Relaxed surfaces of MnOs2 (P2/m)

Miller indices refer to the conventional cell with roughly a = 4.7 Å, b = 2.7 Å, c = 12.8 Å, beta = 90.2°. A slab's termination, or an adsorbate's site, needn't be the most stable one. Unless it was free, the lattice is the bulk crystal's, which may come from another functional.

A (001) slab (8 Mn and 16 Os atoms), relaxed in r2SCAN:
24
Lattice="5.3898 0 0 -2.6301 4.7045 0 0 0 25.1807" pbc="T T F"
Os -0.688 1.985 7.244
Os 0.692 4.337 7.244
Os 2.025 1.974 7.295
Os -1.985 4.326 7.295
Os 2.024 0.393 9.336
Mn 4.676 0.419 9.329
Os 3.404 2.746 9.336
Mn 0.666 2.771 9.329
Os -0.672 1.975 11.521
Mn 2.057 1.955 11.517
Mn -1.953 4.307 11.517
Os 0.708 4.327 11.521
Os 2.051 0.377 13.66
Mn 4.713 0.397 13.664
Mn 0.703 2.749 13.664
Os 3.431 2.73 13.66
Os -0.644 1.959 15.844
Os 0.735 4.311 15.844
Mn 2.093 1.934 15.851
Mn -1.917 4.286 15.851
Os 2.068 0.368 17.937
Os 4.744 0.379 17.886
Os 0.734 2.731 17.886
Os 3.448 2.72 17.937

A (100) slab (24 Mn and 48 Os atoms), relaxed in r2SCAN:
72
Lattice="5.4542 0 0 0 12.9453 0 0 0 26.7856" pbc="T T F"
Mn 0 3.237 7.299
Mn 2.727 3.237 7.299
Os 0 7.569 7.255
Os 2.727 7.569 7.255
Mn 0 11.881 7.309
Mn 2.727 11.881 7.309
Os 1.364 5.432 7.931
Os 4.091 5.432 7.931
Os 1.364 9.706 7.995
Os 4.091 9.706 7.995
Os 1.364 1.065 8.085
Os 4.091 1.065 8.085
Os 1.364 7.561 9.481
Os 4.091 7.561 9.481
Os 1.364 3.237 9.553
Os 4.091 3.237 9.553
Os 1.364 11.853 9.568
Os 4.091 11.853 9.568
Mn 0 1.088 10.332
Mn 2.727 1.088 10.332
Os 0 5.398 10.26
Os 2.727 5.398 10.26
Mn 0 9.687 10.275
Mn 2.727 9.687 10.275
Os 0 7.562 11.84
Os 2.727 7.562 11.84
Mn 0 3.281 11.872
Mn 2.727 3.281 11.872
Mn 0 11.872 11.876
Mn 2.727 11.872 11.876
Os 1.364 1.093 12.649
Os 4.091 1.093 12.649
Os 1.364 5.419 12.617
Os 4.091 5.419 12.617
Os 1.364 9.729 12.635
Os 4.091 9.729 12.635
Os 1.364 11.888 14.137
Os 4.091 11.888 14.137
Os 1.364 3.251 14.151
Os 4.091 3.251 14.151
Os 1.364 7.561 14.169
Os 4.091 7.561 14.169
Mn 0 1.108 14.909
Mn 2.727 1.108 14.909
Os 0 5.419 14.946
Os 2.727 5.419 14.946
Mn 0 9.7 14.913
Mn 2.727 9.7 14.913
Mn 0 3.293 16.511
Mn 2.727 3.293 16.511
Os 0 7.582 16.526
Os 2.727 7.582 16.526
Mn 0 11.892 16.453
Mn 2.727 11.892 16.453
Os 1.364 1.127 17.217
Os 4.091 1.127 17.217
Os 1.364 9.743 17.233
Os 4.091 9.743 17.233
Os 1.364 5.419 17.305
Os 4.091 5.419 17.305
Os 1.364 11.915 18.701
Os 4.091 11.915 18.701
Os 1.364 3.274 18.79
Os 4.091 3.274 18.79
Os 1.364 7.548 18.855
Os 4.091 7.548 18.855
Mn 0 1.099 19.476
Mn 2.727 1.099 19.476
Os 0 5.412 19.531
Os 2.727 5.412 19.531
Mn 0 9.743 19.486
Mn 2.727 9.743 19.486

A (110) slab (24 Mn and 48 Os atoms, net moment 1.1 μB), relaxed in r2SCAN:
72
Lattice="5.3898 0 0 -0.028 12.9452 0 0 0 26.9403" pbc="T T F"
Mn 2.026 1.106 7.213
Mn 1.992 9.666 7.229
Os 2.093 5.419 7.273
Os 4.749 5.405 7.272
Os 4.642 1.069 7.413
Os 4.631 9.718 7.394
Mn 0.763 3.281 7.924
Os 3.43 7.552 7.945
Os 3.493 3.234 7.953
Os 0.733 7.51 7.976
Mn 0.798 11.859 7.952
Os 3.53 11.859 7.993
Os 0.634 1.087 9.543
Os 0.721 5.381 9.519
Os 3.406 5.393 9.532
Mn 3.35 1.107 9.63
Os 0.654 9.721 9.563
Mn 3.375 9.681 9.623
Os 4.765 3.248 10.32
Os 4.778 7.537 10.294
Os 2.067 7.559 10.303
Os 4.742 11.873 10.308
Mn 2.034 3.24 10.355
Mn 1.996 11.888 10.37
Mn 4.83 1.077 11.896
Os 2.105 5.413 11.907
Os 4.801 5.403 11.905
Os 2.067 9.718 11.928
Mn 4.81 9.708 11.901
Os 2.087 1.088 11.961
Os 0.792 3.239 12.679
Mn 3.466 3.283 12.678
Os 0.768 7.552 12.682
Os 3.465 7.56 12.682
Os 0.794 11.872 12.7
Mn 3.467 11.855 12.665
Os 3.447 1.094 14.24
Mn 0.774 1.111 14.276
Os 0.776 5.407 14.259
Os 3.473 5.414 14.259
Mn 0.775 9.683 14.262
Os 3.449 9.727 14.261
Os 2.174 3.248 15.012
Mn 4.821 3.258 15.04
Os 2.136 7.553 15.033
Os 4.83 7.563 15.035
Os 2.154 11.878 14.979
Mn 4.801 11.889 15.044
Mn 2.245 1.078 16.57
Os 4.889 1.094 16.632
Os 2.174 5.408 16.637
Os 4.853 5.429 16.646
Mn 2.207 9.726 16.586
Os 4.866 9.718 16.62
Mn 0.866 3.286 17.317
Mn 0.891 11.859 17.31
Os 3.587 3.245 17.378
Os 0.835 7.573 17.408
Os 3.52 7.585 17.421
Os 3.607 11.88 17.398
Os 0.711 1.107 18.947
Mn 3.443 1.107 18.988
Os 0.811 5.414 18.996
Os 3.508 5.456 18.964
Os 0.748 9.732 18.988
Mn 3.478 9.685 19.017
Os 5 3.248 19.546
Os 4.989 11.898 19.527
Mn 2.249 3.3 19.711
Os 2.148 7.547 19.667
Os 4.882 7.562 19.668
Mn 2.215 11.861 19.728
